Relaxed surfaces of BaSiO3 (P212121)

Miller indices refer to the conventional cell with roughly a = 4.6 Å, b = 5.7 Å, c = 12.7 Å. A slab's termination, or an adsorbate's site, needn't be the most stable one. Unless it was free, the lattice is the bulk crystal's, which may come from another functional.

A (001) slab with H2O added as an adsorbate (8 Ba, 2 H, 25 O and 8 Si atoms), relaxed in r2SCAN with the first 14 atoms held:
43
Lattice="4.5889 5.6175 0 -4.5889 5.6175 0 0 0 26.2072" pbc="T T F"
O 1.112 3.353 6.73
O 1.112 8.971 6.73
Ba -1.249 1.803 7.028
Ba -1.249 7.421 7.028
O -3.474 6.049 7.512
O 1.115 6.049 7.512
Si 0.816 4.497 7.79
Si 0.816 10.114 7.79
O -0.817 4.444 8.188
O -0.817 10.062 8.188
O -3.114 4.116 9.294
O 1.475 4.116 9.294
Si -1.495 3.943 9.623
Si 3.095 3.943 9.623
O -1.222 2.36 9.772
O -1.209 7.983 9.784
Ba -3.571 6.667 10.433
Ba 1.02 6.656 10.498
O 3.433 4.925 10.84
O -1.147 4.905 10.854
O 1.132 2.094 12.812
O 1.125 7.729 12.919
Ba -1.059 9.495 13.226
Ba -1.037 3.85 13.258
O -3.41 5.18 13.935
O 1.18 5.163 13.923
Si 1.447 6.735 14.132
Si -3.125 6.761 14.053
O -1.504 6.912 14.405
O 3.058 6.901 14.497
O 0.792 1.704 15.459
O 0.751 7.189 15.584
Si -0.811 1.755 15.94
Si -0.883 7.377 15.893
O -1.113 8.963 16.043
O -1.126 3.315 16.168
Ba -3.369 4.624 16.656
Ba 1.295 4.609 16.783
O 3.573 6.292 17.09
O -1.34 6.409 17.07
H -2.491 7.378 18.002
H 0.562 1.807 18.306
O 1.38 2.316 18.413

A (001) slab with H2O added as an adsorbate (8 Ba, 2 H, 25 O and 8 Si atoms), relaxed in r2SCAN with the first 14 atoms held:
43
Lattice="4.5889 5.6175 0 -4.5889 5.6175 0 0 0 26.2072" pbc="T T F"
O 1.112 3.353 6.73
O 1.112 8.971 6.73
Ba -1.249 1.803 7.028
Ba -1.249 7.421 7.028
O -3.474 6.049 7.512
O 1.115 6.049 7.512
Si 0.816 4.497 7.79
Si 0.816 10.114 7.79
O -0.817 4.444 8.188
O -0.817 10.062 8.188
O -3.114 4.116 9.294
O 1.475 4.116 9.294
Si -1.495 3.943 9.623
Si 3.095 3.943 9.623
O -1.221 2.361 9.779
O -1.209 7.981 9.781
Ba -3.564 6.662 10.44
Ba 1.024 6.658 10.494
O 3.435 4.919 10.845
O -1.148 4.909 10.852
O 1.159 2.087 12.822
O 1.141 7.705 12.927
Ba -1.028 3.834 13.249
Ba -1.046 9.484 13.237
O 1.191 5.139 13.944
O -3.382 5.167 13.923
Si -3.097 6.746 14.059
Si 1.465 6.712 14.141
O -1.479 6.904 14.416
O 3.081 6.869 14.496
O 0.812 1.673 15.468
O 0.779 7.179 15.593
Si -0.794 1.735 15.933
Si -0.857 7.353 15.909
O -1.112 3.297 16.145
O -1.093 8.936 16.08
Ba -3.349 4.609 16.664
Ba 1.29 4.579 16.798
O 3.592 6.291 17.103
O -1.296 6.358 17.071
H -2.533 7.342 18.006
H 0.509 1.744 18.22
O 1.32 2.247 18.411

A (001) slab with NH3 added as an adsorbate (8 Ba, 3 H, 1 N, 24 O and 8 Si atoms), relaxed in r2SCAN with the first 14 atoms held:
44
Lattice="4.5889 5.6175 0 -4.5889 5.6175 0 0 0 26.2072" pbc="T T F"
O 1.112 3.353 6.73
O 1.112 8.971 6.73
Ba -1.249 1.803 7.028
Ba -1.249 7.421 7.028
O -3.474 6.049 7.512
O 1.115 6.049 7.512
Si 0.816 4.497 7.79
Si 0.816 10.114 7.79
O -0.817 4.444 8.188
O -0.817 10.062 8.188
O -3.114 4.116 9.294
O 1.475 4.116 9.294
Si -1.495 3.943 9.623
Si 3.095 3.943 9.623
O -1.217 2.362 9.781
O -1.213 7.98 9.78
Ba -3.563 6.664 10.452
Ba 1.025 6.659 10.483
O -1.15 4.913 10.848
O 3.438 4.917 10.846
O 1.155 2.087 12.847
O 1.157 7.717 12.892
Ba -1.029 3.832 13.239
Ba -1.041 9.473 13.239
O 1.196 5.148 13.902
O -3.381 5.162 13.933
Si -3.097 6.741 14.079
Si 1.482 6.719 14.101
O -1.478 6.901 14.423
O 3.102 6.863 14.453
O 0.813 1.643 15.506
O 0.806 7.198 15.549
Si -0.814 1.707 15.92
Si -0.825 7.326 15.912
O -1.125 3.269 16.134
O -1.088 8.899 16.122
Ba -3.342 4.608 16.652
Ba 1.267 4.587 16.754
O -1.19 6.271 17.045
O 3.523 6.247 17.063
H -2.526 7.385 18.18
H 0.426 1.769 18.372
N 1.281 2.274 18.614
H 1.396 2.194 19.617

A (001) slab (8 Ba, 24 O and 8 Si atoms), relaxed in r2SCAN with the first 14 atoms held:
40
Lattice="4.5889 5.6175 0 -4.5889 5.6175 0 0 0 26.2072" pbc="T T F"
O 1.112 3.353 6.73
O 1.112 8.971 6.73
Ba -1.249 1.803 7.028
Ba -1.249 7.421 7.028
O -3.474 6.049 7.512
O 1.115 6.049 7.512
Si 0.816 4.497 7.79
Si 0.816 10.114 7.79
O -0.817 4.444 8.188
O -0.817 10.062 8.188
O -3.114 4.116 9.294
O 1.475 4.116 9.294
Si -1.495 3.943 9.623
Si 3.095 3.943 9.623
O -1.216 2.362 9.777
O -1.215 7.979 9.776
Ba -3.565 6.666 10.464
Ba 1.024 6.665 10.465
O -1.15 4.911 10.85
O 3.439 4.911 10.85
O 1.147 2.105 12.859
O 1.147 7.723 12.859
Ba -1.028 3.858 13.246
Ba -1.028 9.477 13.246
O -3.377 5.172 13.932
O 1.211 5.172 13.931
Si -3.098 6.753 14.086
Si 1.49 6.753 14.086
O -1.478 6.928 14.415
O 3.11 6.926 14.416
O 0.813 1.637 15.521
O 0.813 7.254 15.521
Si -0.82 1.69 15.919
Si -0.821 7.308 15.919
O -1.119 3.242 16.197
O -1.119 8.86 16.197
Ba -3.344 4.614 16.682
Ba 1.244 4.615 16.681
O -1.117 6.164 16.979
O 3.472 6.165 16.98
